Relaxed structures from a DFT study of these cases:
- (cyclopentadienyl)trimethoxohafnium adsorbed on a full inhibitor layer of acetic acid (bound by AcOH → C2H3O2* + ½ H2; 7.6 per nm²) on bare Ru(0001)
- the reaction HfCp(OMe)3 → Hf(C5H5)(OMe)2* + OMe* (HfCp(OMe)3 = (cyclopentadienyl)trimethoxohafnium) at a full inhibitor layer of acetic acid (bound by AcOH → C2H3O2* + ½ H2; 7.6 per nm²) on bare Ru(0001)
- the reaction [C2H3O2]* + HfCp(OMe)3 → OMe* + [C2H3O2]Hf(C5H5)(OMe)2* (HfCp(OMe)3 = (cyclopentadienyl)trimethoxohafnium) at a full inhibitor layer of acetic acid (bound by AcOH → C2H3O2* + ½ H2; 7.6 per nm²) on bare Ru(0001)
- (cyclopentadienyl)trimethoxohafnium adsorbed on a full inhibitor layer of acetic acid (bound by AcOH → C2H3O2* + ½ H2; 7.6 per nm²), less one molecule per cell, on bare Ru(0001)
- the reaction [C2H3O2]* + HfCp(OMe)3 → OMe* + [C2H3O2]Hf(C5H5)(OMe)2* (HfCp(OMe)3 = (cyclopentadienyl)trimethoxohafnium) at a full inhibitor layer of acetic acid (bound by AcOH → C2H3O2* + ½ H2; 7.6 per nm²), less one molecule per cell, on bare Ru(0001)
- the reaction HfCp(OMe)3 → C8H13HfO3* + H* (by C-H scission; HfCp(OMe)3 = (cyclopentadienyl)trimethoxohafnium) at a full inhibitor layer of acetic acid (bound by AcOH → C2H3O2* + ½ H2; 7.6 per nm²), less one molecule per cell, on bare Ru(0001)
- the reaction HfCp(OMe)3 → Hf(C5H5)(OMe)2* + OMe* (HfCp(OMe)3 = (cyclopentadienyl)trimethoxohafnium) at a full inhibitor layer of acetic acid (bound by AcOH → C2H3O2* + ½ H2; 7.6 per nm²), less one molecule per cell, on bare Ru(0001)

They can include metastable forms and reference structures, such as a clean host or a free molecule. Learned potentials proposed many of the starting structures, and made any amorphous part.

A slab (C30H47HfO25Ru100), relaxed in r2SCAN+rVV10 with the first 50 atoms held:
203
Lattice="13.485 0 0 -6.7425 11.6784 0 0 0 30" pbc="T T F"
Ru 0 1.557 6
Ru 2.697 1.557 6
Ru 5.394 1.557 6
Ru 8.091 1.557 6
Ru 10.788 1.557 6
Ru -1.349 3.893 6
Ru 1.348 3.893 6
Ru 4.045 3.893 6
Ru 6.742 3.893 6
Ru 9.439 3.893 6
Ru -2.697 6.229 6
Ru 0 6.229 6
Ru 2.697 6.229 6
Ru 5.394 6.229 6
Ru 8.091 6.229 6
Ru -4.046 8.564 6
Ru -1.349 8.564 6
Ru 1.348 8.564 6
Ru 4.045 8.564 6
Ru 6.742 8.564 6
Ru -5.394 10.9 6
Ru -2.697 10.9 6
Ru 0 10.9 6
Ru 2.697 10.9 6
Ru 5.394 10.9 6
Ru 1.348 0.779 8.126
Ru 4.045 0.779 8.126
Ru 6.742 0.779 8.126
Ru 9.439 0.779 8.126
Ru 12.136 0.779 8.126
Ru 0 3.114 8.126
Ru 2.697 3.114 8.126
Ru 5.394 3.114 8.126
Ru 8.091 3.114 8.126
Ru 10.788 3.114 8.126
Ru -1.349 5.45 8.126
Ru 1.348 5.45 8.126
Ru 4.045 5.45 8.126
Ru 6.742 5.45 8.126
Ru 9.439 5.45 8.126
Ru -2.697 7.786 8.126
Ru 0 7.786 8.126
Ru 2.697 7.786 8.126
Ru 5.394 7.786 8.126
Ru 8.091 7.786 8.126
Ru -4.046 10.121 8.126
Ru -1.349 10.121 8.126
Ru 1.348 10.121 8.126
Ru 4.045 10.121 8.126
Ru 6.742 10.121 8.126
Ru 2.69 6.226 10.249
Ru 5.389 6.222 10.249
Ru 4.043 8.569 10.243
Ru 6.758 8.556 10.23
Ru 5.394 10.911 10.244
Ru 0 1.564 10.256
Ru 2.703 1.554 10.262
Ru 5.393 1.554 10.262
Ru 8.087 1.556 10.252
Ru 10.792 1.564 10.26
Ru -1.344 3.89 10.262
Ru 1.35 3.895 10.257
Ru 4.05 3.889 10.255
Ru 6.745 3.891 10.261
Ru 9.442 3.889 10.267
Ru -2.707 6.227 10.254
Ru -0.002 6.23 10.251
Ru 8.092 6.228 10.26
Ru -4.046 8.558 10.259
Ru -1.349 8.566 10.255
Ru 1.352 8.567 10.254
Ru -5.393 10.895 10.255
Ru -2.699 10.898 10.262
Ru -0.004 10.897 10.259
Ru 2.697 10.902 10.255
Ru 5.414 7.791 12.231
Ru 6.73 10.092 12.244
Ru 1.341 0.76 12.285
Ru 4.066 0.783 12.305
Ru 6.768 0.751 12.295
Ru 9.471 0.796 12.295
Ru 12.122 0.785 12.294
Ru 0.038 3.117 12.311
Ru 2.683 3.13 12.292
Ru 5.393 3.082 12.305
Ru 8.097 3.117 12.293
Ru 10.82 3.144 12.313
Ru -1.368 5.446 12.282
Ru 9.398 5.44 12.318
Ru 1.338 5.482 12.293
Ru 4.044 5.451 12.284
Ru 6.686 5.459 12.302
Ru -2.69 7.786 12.294
Ru 0.027 7.774 12.287
Ru 2.74 7.81 12.291
Ru 8.076 7.789 12.322
Ru -4.074 10.125 12.311
Ru -1.367 10.094 12.3
Ru 1.34 10.137 12.298
Ru 4.058 10.107 12.279
H 0.508 0.035 14.041
H 5.779 7.986 14.235
H 6.627 9.599 14.226
O 6.91 0.565 14.348
H 2.012 1.061 14.337
O 8.139 3.271 14.334
O -1.438 5.342 14.337
O 4.143 5.493 14.346
O 0.203 7.645 14.348
O -2.567 7.9 14.343
O 7.864 7.894 14.338
O 11.946 0.775 14.364
O 4.179 0.922 14.385
O 9.706 0.853 14.369
O 5.309 2.863 14.38
O 0.287 3.132 14.413
O 2.523 3.207 14.377
O 11.022 3.35 14.41
O 9.134 5.289 14.397
O 6.383 5.51 14.394
O 1.322 5.707 14.364
O 2.974 7.987 14.389
O -1.465 9.863 14.361
O 4.1 9.923 14.369
O -4.139 10.134 14.449
O 1.279 10.294 14.384
C 6.718 8.52 14.613
C 1.271 0.375 14.789
C 10.826 0.825 14.94
C 8.558 4.299 14.932
C -1.926 4.356 14.947
C 5.248 5.489 14.946
C 0.827 6.718 14.927
C -1.973 8.849 14.918
C 0.721 11.278 14.938
C 4.76 1.889 14.957
C 1.412 3.219 14.974
C 3.565 8.941 14.953
C -4.711 10.884 15.236
H 0.708 0.881 15.564
H 6.526 8.635 15.697
C 10.824 0.838 16.443
C 8.373 4.284 16.423
C -1.868 4.445 16.446
C 5.204 5.495 16.449
C 0.991 6.842 16.417
C -1.862 8.778 16.412
C 0.679 11.329 16.439
C 4.79 1.88 16.46
C 1.467 3.227 16.478
C 3.705 8.897 16.453
O -4.661 10.668 16.525
H 7.415 3.82 16.646
H -0.867 4.747 16.738
H 1.857 6.273 16.747
H 8.471 7.671 16.706
H 1.111 7.891 16.674
H -0.824 8.929 16.7
H 7.866 0.587 16.778
H 11.836 0.961 16.826
H 10.18 1.645 16.794
H 5.822 1.992 16.794
H 2.044 2.365 16.817
H 4.22 2.731 16.831
H 1.987 4.125 16.813
H 5.496 4.512 16.814
H -2.563 5.222 16.77
H 8.423 5.286 16.842
H 4.195 5.71 16.794
H 5.918 6.217 16.848
H -2.214 7.809 16.758
H 3.857 7.874 16.791
H 4.53 9.536 16.765
H -0.366 11.314 16.75
H 3.661 11.58 16.807
H 4.366 0.957 16.856
H 0.473 3.18 16.912
H 11.365 3.5 16.92
H 9.149 3.665 16.872
H 0.097 6.473 16.922
H 2.79 9.27 16.914
H -2.457 9.58 16.851
H 1.2 10.484 16.882
C 8.292 7.891 17.756
H 6.125 8.433 17.803
C 7.062 8.312 18.326
Hf -4.893 10.271 18.448
H -3.187 7.629 18.691
C -4.231 7.883 18.794
H -1.2 10.759 18.925
O -6.187 11.561 19.03
H 12.607 1.335 19.202
O -3.231 10.877 19.186
H 5.284 11.353 19.425
C 12.866 0.355 19.615
C 7.267 8.559 19.706
C -1.953 10.706 19.718
C 8.624 8.297 19.995
H -1.861 9.733 20.216
H 6.521 8.908 20.404
H -1.739 11.492 20.449
H 12.989 0.463 20.699
H -4.381 8.408 20.956

A slab (C30H47HfO25Ru100), relaxed in r2SCAN+rVV10 with the first 50 atoms held:
203
Lattice="13.485 0 0 -6.7425 11.6784 0 0 0 30" pbc="T T F"
Ru 0 1.557 6
Ru 2.697 1.557 6
Ru 5.394 1.557 6
Ru 8.091 1.557 6
Ru 10.788 1.557 6
Ru -1.349 3.893 6
Ru 1.348 3.893 6
Ru 4.045 3.893 6
Ru 6.742 3.893 6
Ru 9.439 3.893 6
Ru -2.697 6.229 6
Ru 0 6.229 6
Ru 2.697 6.229 6
Ru 5.394 6.229 6
Ru 8.091 6.229 6
Ru -4.046 8.564 6
Ru -1.349 8.564 6
Ru 1.348 8.564 6
Ru 4.045 8.564 6
Ru 6.742 8.564 6
Ru -5.394 10.9 6
Ru -2.697 10.9 6
Ru 0 10.9 6
Ru 2.697 10.9 6
Ru 5.394 10.9 6
Ru 1.348 0.779 8.126
Ru 4.045 0.779 8.126
Ru 6.742 0.779 8.126
Ru 9.439 0.779 8.126
Ru 12.136 0.779 8.126
Ru 0 3.114 8.126
Ru 2.697 3.114 8.126
Ru 5.394 3.114 8.126
Ru 8.091 3.114 8.126
Ru 10.788 3.114 8.126
Ru -1.349 5.45 8.126
Ru 1.348 5.45 8.126
Ru 4.045 5.45 8.126
Ru 6.742 5.45 8.126
Ru 9.439 5.45 8.126
Ru -2.697 7.786 8.126
Ru 0 7.786 8.126
Ru 2.697 7.786 8.126
Ru 5.394 7.786 8.126
Ru 8.091 7.786 8.126
Ru -4.046 10.121 8.126
Ru -1.349 10.121 8.126
Ru 1.348 10.121 8.126
Ru 4.045 10.121 8.126
Ru 6.742 10.121 8.126
Ru 0.007 1.562 10.249
Ru -4.044 8.552 10.241
Ru 6.749 8.567 10.211
Ru -2.69 10.901 10.244
Ru 2.702 1.554 10.255
Ru 5.391 1.552 10.26
Ru 8.089 1.558 10.257
Ru 10.796 1.558 10.263
Ru -1.349 3.89 10.261
Ru 1.348 3.899 10.258
Ru 4.05 3.889 10.255
Ru 6.746 3.884 10.257
Ru 9.439 3.887 10.272
Ru -2.703 6.226 10.254
Ru -0.004 6.228 10.256
Ru 2.685 6.223 10.253
Ru 5.381 6.229 10.253
Ru 8.097 6.223 10.256
Ru -1.353 8.566 10.257
Ru 1.351 8.566 10.257
Ru 4.045 8.563 10.255
Ru -5.401 10.908 10.251
Ru -0.006 10.894 10.264
Ru 2.695 10.904 10.257
Ru 5.404 10.908 10.26
Ru 1.355 0.733 12.266
Ru 4.033 0.77 12.311
Ru 6.769 0.75 12.298
Ru 9.483 0.792 12.302
Ru 12.16 0.772 12.309
Ru 0.037 3.1 12.302
Ru 2.673 3.114 12.295
Ru 5.389 3.077 12.302
Ru 8.097 3.122 12.305
Ru 10.818 3.138 12.313
Ru -1.375 5.446 12.285
Ru 4.038 5.448 12.282
Ru 1.33 5.481 12.308
Ru 6.684 5.454 12.297
Ru 9.392 5.456 12.317
Ru -2.727 7.795 12.298
Ru 0.014 7.778 12.289
Ru 2.736 7.805 12.296
Ru 5.44 7.809 12.25
Ru 8.057 7.813 12.261
Ru -4.064 10.143 12.25
Ru -1.39 10.094 12.308
Ru 1.339 10.132 12.301
Ru 4.055 10.105 12.285
Ru 6.767 10.093 12.294
O 6.839 8.522 13.849
O -1.461 5.337 14.338
O 4.12 5.464 14.334
O 0.134 7.65 14.344
O 6.914 0.556 14.352
O 9.743 0.823 14.361
O 11.986 0.754 14.372
O 4.167 0.923 14.379
O 5.302 2.86 14.367
O 0.256 3.019 14.386
O 2.49 3.107 14.38
O 8.144 3.308 14.353
O 11.004 3.345 14.407
O 9.11 5.341 14.395
O 6.357 5.544 14.393
O 1.274 5.718 14.383
O -2.771 7.994 14.368
O 2.996 7.965 14.381
O -1.608 9.916 14.387
O 4.164 9.874 14.359
O 1.26 10.275 14.38
C 10.862 0.797 14.945
C 4.753 1.885 14.949
C -1.927 4.339 14.949
C 8.553 4.343 14.943
C 5.218 5.485 14.942
C 0.756 6.725 14.936
C 3.623 8.898 14.948
C 0.712 11.262 14.943
C 1.376 3.063 14.966
C -2.175 8.942 14.956
H -5.368 10.716 14.995
C 7.209 8.383 15.212
H 0.467 0.488 15.312
H 8.264 8.66 15.327
H 2.287 0.471 15.429
H 7.106 7.336 15.503
C -5.384 11.615 15.621
H 6.584 9.031 15.831
C 10.834 0.8 16.444
C 8.392 4.347 16.437
C -1.809 4.391 16.445
C 5.157 5.456 16.444
C 0.866 6.866 16.427
C 3.763 8.845 16.446
C 0.673 11.295 16.443
C 4.797 1.877 16.45
C 1.385 3.036 16.469
C -2.178 8.929 16.457
H 7.442 3.884 16.689
H -0.777 4.615 16.701
H 1.085 7.906 16.662
H 7.888 0.536 16.791
H 10.173 1.597 16.785
H 5.834 1.974 16.771
H 2.165 2.37 16.831
H 4.247 2.741 16.824
H 1.608 4.042 16.832
H 5.5 4.482 16.787
H -2.433 5.206 16.818
H 8.451 5.357 16.841
H 4.131 5.605 16.774
H 1.647 6.221 16.824
H 3.816 7.812 16.784
H -2.595 7.991 16.822
H -1.155 9.045 16.815
H 4.636 9.41 16.769
H -2.766 9.771 16.833
H -0.369 11.303 16.763
H 3.67 11.532 16.783
H 11.833 0.908 16.86
H 4.357 0.966 16.853
H 0.42 2.717 16.854
H 11.382 3.453 16.907
H 9.18 3.738 16.879
H 5.818 6.208 16.875
H -0.091 6.615 16.886
H 2.877 9.297 16.896
H 1.176 10.431 16.87
C -5.497 11.199 17.035
H 8.522 8.098 17.433
O 6.869 10.832 17.53
O -4.483 11.156 17.809
C 8.309 8.143 18.49
H 6.095 7.887 18.568
C 7.032 8.021 19.09
H 4.356 11.028 19.086
H -3.169 8.529 19.374
C -4.228 8.366 19.515
Hf -5.718 10.399 19.511
H 4.026 0.528 20.121
C 4.693 10.848 20.114
O 6.075 11.001 20.219
H 4.383 9.834 20.403
C 7.191 8.178 20.486
O -4.573 11.472 20.621
C 8.567 8.394 20.749
H 4.184 11.559 20.773
C 3.461 0.167 20.989
H 6.399 8.171 21.22
H -2.736 10.998 21.426
H 3.422 0.968 21.735
H -4.48 8.575 21.719

A slab (C22H33O22Ru100), relaxed in r2SCAN+rVV10 with the first 50 atoms held:
177
Lattice="13.485 0 0 -6.7425 11.6784 0 0 0 25" pbc="T T F"
Ru 0 1.557 6
Ru 2.697 1.557 6
Ru 5.394 1.557 6
Ru 8.091 1.557 6
Ru 10.788 1.557 6
Ru -1.349 3.893 6
Ru 1.348 3.893 6
Ru 4.045 3.893 6
Ru 6.742 3.893 6
Ru 9.439 3.893 6
Ru -2.697 6.229 6
Ru 0 6.229 6
Ru 2.697 6.229 6
Ru 5.394 6.229 6
Ru 8.091 6.229 6
Ru -4.046 8.564 6
Ru -1.349 8.564 6
Ru 1.348 8.564 6
Ru 4.045 8.564 6
Ru 6.742 8.564 6
Ru -5.394 10.9 6
Ru -2.697 10.9 6
Ru 0 10.9 6
Ru 2.697 10.9 6
Ru 5.394 10.9 6
Ru 1.348 0.779 8.126
Ru 4.045 0.779 8.126
Ru 6.742 0.779 8.126
Ru 9.439 0.779 8.126
Ru 12.136 0.779 8.126
Ru 0 3.114 8.126
Ru 2.697 3.114 8.126
Ru 5.394 3.114 8.126
Ru 8.091 3.114 8.126
Ru 10.788 3.114 8.126
Ru -1.349 5.45 8.126
Ru 1.348 5.45 8.126
Ru 4.045 5.45 8.126
Ru 6.742 5.45 8.126
Ru 9.439 5.45 8.126
Ru -2.697 7.786 8.126
Ru 0 7.786 8.126
Ru 2.697 7.786 8.126
Ru 5.394 7.786 8.126
Ru 8.091 7.786 8.126
Ru -4.046 10.121 8.126
Ru -1.349 10.121 8.126
Ru 1.348 10.121 8.126
Ru 4.045 10.121 8.126
Ru 6.742 10.121 8.126
Ru 0.004 1.561 10.239
Ru 2.688 6.224 10.25
Ru -4.05 8.561 10.246
Ru 4.048 8.566 10.246
Ru 6.744 8.561 10.245
Ru -5.395 10.904 10.247
Ru 5.397 10.903 10.249
Ru 2.706 1.556 10.251
Ru 5.397 1.552 10.264
Ru 8.092 1.554 10.262
Ru 10.791 1.56 10.263
Ru -1.351 3.891 10.257
Ru 1.35 3.901 10.253
Ru 4.053 3.889 10.254
Ru 6.748 3.893 10.263
Ru 9.439 3.888 10.271
Ru -2.706 6.229 10.251
Ru -0.003 6.231 10.257
Ru 5.389 6.225 10.251
Ru 8.09 6.226 10.259
Ru -1.351 8.566 10.259
Ru 1.35 8.566 10.255
Ru -2.695 10.896 10.26
Ru -0.005 10.897 10.266
Ru 2.699 10.904 10.265
Ru 5.414 7.792 12.247
Ru 1.358 0.767 12.252
Ru 4.049 0.78 12.306
Ru 6.774 0.75 12.308
Ru 9.494 0.788 12.326
Ru 12.152 0.772 12.282
Ru 0.034 3.1 12.291
Ru 2.673 3.12 12.29
Ru 5.39 3.079 12.309
Ru 8.095 3.121 12.306
Ru 10.818 3.136 12.315
Ru -1.377 5.443 12.283
Ru 4.047 5.449 12.284
Ru 9.394 5.448 12.315
Ru 1.333 5.48 12.307
Ru 6.69 5.482 12.308
Ru -2.718 7.798 12.294
Ru 0.017 7.775 12.294
Ru 2.736 7.805 12.292
Ru 8.077 7.789 12.268
Ru -4.085 10.138 12.272
Ru -1.383 10.093 12.314
Ru 1.339 10.133 12.304
Ru 4.069 10.09 12.286
Ru 6.76 10.115 12.281
O 12.07 0.701 14.316
O 8.123 3.313 14.343
O -1.462 5.318 14.329
O 4.152 5.482 14.334
O 0.13 7.628 14.338
O 4.192 9.821 14.338
O 6.924 0.558 14.354
O 9.828 0.776 14.401
O 4.14 0.925 14.355
O 5.281 2.862 14.36
O 0.246 2.968 14.352
O 2.476 3.092 14.353
O 11.005 3.325 14.396
O 9.119 5.33 14.385
O 1.264 5.692 14.369
O 6.38 5.706 14.389
O 2.971 7.949 14.368
O -2.766 7.985 14.35
O -1.608 9.908 14.378
O 1.26 10.271 14.371
H 6.967 10.341 14.378
H -4.671 10.431 14.446
H 7.947 8.845 14.771
C -5.584 9.936 14.834
C 10.968 0.714 14.943
C 4.706 1.893 14.939
C 1.366 2.957 14.941
C -1.938 4.325 14.943
C 8.544 4.344 14.937
C 5.242 5.618 14.946
C 0.72 6.682 14.932
C 3.604 8.876 14.946
C 0.708 11.252 14.944
C -2.213 8.955 14.951
C 11.086 0.647 16.432
C 4.707 1.898 16.436
C 1.384 2.701 16.413
C 8.366 4.349 16.425
C -1.849 4.391 16.438
C 5.181 5.717 16.441
C 0.753 6.771 16.427
C 3.726 8.864 16.435
C -2.333 9.007 16.441
C -5.756 10.357 16.375
C 0.643 11.262 16.44
H 1.748 1.68 16.578
H 7.389 3.932 16.655
H -0.807 4.534 16.717
H 1.15 7.745 16.709
H 4.776 9.003 16.705
H -2.948 9.872 16.711
H -0.406 11.263 16.738
H 4.876 11.41 16.702
H 7.84 0.502 16.812
H 4.161 1.041 16.825
H 11.718 1.47 16.764
H 5.74 1.892 16.783
H 0.384 2.77 16.831
H 4.243 2.821 16.784
H -2.408 5.263 16.781
H 8.468 5.351 16.835
H 4.148 5.83 16.759
H 5.787 6.556 16.788
H -0.268 6.712 16.807
H -2.805 8.101 16.815
H 3.179 9.719 16.836
O -4.904 11.151 16.797
H 10.115 0.695 16.918
H 2.058 3.398 16.909
H 11.251 3.493 16.908
H 9.109 3.688 16.87
H 5.586 4.805 16.877
H 1.359 5.976 16.857
H 3.327 7.946 16.855
H -1.345 9.13 16.882
O 6.756 9.814 16.915
H 1.142 10.393 16.862

A slab (C30H47HfO25Ru100), relaxed in r2SCAN+rVV10 with the first 50 atoms held:
203
Lattice="13.485 0 0 -6.7425 11.6784 0 0 0 30" pbc="T T F"
Ru 0 1.557 6
Ru 2.697 1.557 6
Ru 5.394 1.557 6
Ru 8.091 1.557 6
Ru 10.788 1.557 6
Ru -1.349 3.893 6
Ru 1.348 3.893 6
Ru 4.045 3.893 6
Ru 6.742 3.893 6
Ru 9.439 3.893 6
Ru -2.697 6.229 6
Ru 0 6.229 6
Ru 2.697 6.229 6
Ru 5.394 6.229 6
Ru 8.091 6.229 6
Ru -4.046 8.564 6
Ru -1.349 8.564 6
Ru 1.348 8.564 6
Ru 4.045 8.564 6
Ru 6.742 8.564 6
Ru -5.394 10.9 6
Ru -2.697 10.9 6
Ru 0 10.9 6
Ru 2.697 10.9 6
Ru 5.394 10.9 6
Ru 1.348 0.779 8.126
Ru 4.045 0.779 8.126
Ru 6.742 0.779 8.126
Ru 9.439 0.779 8.126
Ru 12.136 0.779 8.126
Ru 0 3.114 8.126
Ru 2.697 3.114 8.126
Ru 5.394 3.114 8.126
Ru 8.091 3.114 8.126
Ru 10.788 3.114 8.126
Ru -1.349 5.45 8.126
Ru 1.348 5.45 8.126
Ru 4.045 5.45 8.126
Ru 6.742 5.45 8.126
Ru 9.439 5.45 8.126
Ru -2.697 7.786 8.126
Ru 0 7.786 8.126
Ru 2.697 7.786 8.126
Ru 5.394 7.786 8.126
Ru 8.091 7.786 8.126
Ru -4.046 10.121 8.126
Ru -1.349 10.121 8.126
Ru 1.348 10.121 8.126
Ru 4.045 10.121 8.126
Ru 6.742 10.121 8.126
Ru 0.004 1.565 10.242
Ru 2.695 6.223 10.246
Ru 4.049 8.561 10.241
Ru 6.764 8.551 10.244
Ru 0 10.901 10.25
Ru 5.393 10.905 10.237
Ru 2.701 1.554 10.254
Ru 5.4 1.56 10.262
Ru 8.094 1.56 10.258
Ru 10.789 1.564 10.257
Ru -1.349 3.895 10.256
Ru 1.348 3.897 10.251
Ru 4.051 3.888 10.251
Ru 6.741 3.9 10.262
Ru 9.439 3.895 10.254
Ru -2.708 6.232 10.271
Ru -0.008 6.23 10.255
Ru 5.398 6.221 10.257
Ru 8.088 6.23 10.282
Ru -4.051 8.549 10.281
Ru -1.356 8.561 10.257
Ru 1.35 8.564 10.252
Ru -5.394 10.896 10.254
Ru -2.705 10.897 10.252
Ru 2.697 10.905 10.256
Ru 5.419 7.781 12.244
Ru 6.735 10.093 12.245
Ru 1.35 0.749 12.284
Ru 4.069 0.791 12.297
Ru 6.775 0.751 12.296
Ru 9.493 0.788 12.317
Ru 12.144 0.774 12.268
Ru 0.025 3.112 12.29
Ru 2.669 3.119 12.285
Ru 5.389 3.097 12.31
Ru 8.091 3.129 12.285
Ru 10.796 3.146 12.296
Ru -1.378 5.447 12.302
Ru 4.054 5.445 12.281
Ru 1.329 5.479 12.288
Ru 6.719 5.458 12.316
Ru 9.412 5.461 12.295
Ru -2.693 7.802 12.334
Ru 0.023 7.775 12.289
Ru 2.734 7.801 12.282
Ru -4.078 10.138 12.306
Ru -1.368 10.114 12.27
Ru 1.335 10.137 12.289
Ru 4.048 10.096 12.27
Ru 8.078 7.75 12.382
H 5.638 8.192 14.188
H 6.746 9.688 14.168
O 12.07 0.709 14.305
O 8.102 3.012 14.295
O 3.936 5.398 14.297
O 0.175 7.625 14.346
O 4.02 9.906 14.342
O -1.446 9.998 14.295
O 1.363 0.545 14.351
O 6.938 0.568 14.359
O 9.828 0.786 14.42
O 4.184 0.947 14.364
O 5.291 2.902 14.376
O 0.217 3.078 14.354
O 2.458 3.115 14.35
O 10.891 3.338 14.373
O -1.559 5.324 14.393
O 1.238 5.657 14.351
O -2.516 8.036 14.409
O 2.905 7.966 14.358
O -4.247 10.294 14.393
O 1.272 10.282 14.361
O 7.658 7.818 14.558
C 6.582 8.653 14.616
C 10.976 0.709 14.935
C 4.739 1.92 14.945
C 1.34 3.064 14.927
C 0.724 6.651 14.929
C -1.876 8.991 14.925
C 3.406 8.97 14.933
C 0.749 11.276 14.939
C -2.021 4.297 14.96
C -4.825 11.266 14.953
O 5.956 5.833 15.099
O 8.452 5.031 15.176
C 8.327 3.768 15.259
C 4.725 5.542 15.251
H 6.269 8.909 15.641
H -3.07 6.493 16.02
H -4.224 8.828 16.085
C 11.14 0.63 16.429
C 4.778 1.896 16.445
H 9.128 2.192 16.357
C 1.344 2.999 16.428
C -1.865 4.178 16.445
C 0.74 6.655 16.428
C -1.53 9.015 16.385
C 3.409 8.995 16.42
H -0.484 9.287 16.444
C -4.952 11.236 16.449
C 0.788 11.315 16.44
H 3.238 4.74 16.501
C 8.471 3.033 16.558
H -0.946 3.627 16.62
C 4.102 5.388 16.604
Hf 7.46 6.478 16.553
H 5.792 1.643 16.748
H 4.348 8.527 16.729
H -5.778 10.565 16.703
H 5.102 11.508 16.657
H 1.565 0.542 16.838
H 8.08 0.519 16.753
H 4.096 1.147 16.842
H 11.577 1.565 16.778
H 0.559 2.326 16.769
H 2.309 2.664 16.796
H 7.493 2.652 16.843
H 4.556 2.881 16.847
H 1.143 3.993 16.83
H -0.15 6.136 16.782
H 1.619 6.135 16.795
H 0.707 7.667 16.815
H 2.581 8.424 16.827
H 3.394 10.014 16.79
H 1.257 10.425 16.846
H -0.226 11.399 16.826
H 10.201 0.459 16.947
H 10.8 3.615 16.873
H -1.791 5.145 16.927
H 3.772 6.374 16.932
C -3.635 6.853 16.861
C -4.255 8.124 16.896
H -1.7 8.067 16.874
H -2.112 9.785 16.893
H -4.053 10.836 16.911
H 4.821 5.019 17.328
O 5.962 7.597 17.337
H 8.841 3.655 17.361
O 6.878 4.989 17.698
C 9.547 6.195 18.07
C 8.561 8.247 18.129
H 9.856 5.203 18.359
H 7.953 9.081 18.442
C 5.484 7.636 18.646
H 4.673 8.371 18.741
C 8.744 7.053 18.849
H 6.527 3.342 18.867
C 6.924 4.364 18.934
H 5.082 6.663 18.958
H 7.949 4.294 19.326
H 6.263 7.914 19.367
H 6.327 4.903 19.681
H 8.318 6.817 19.813
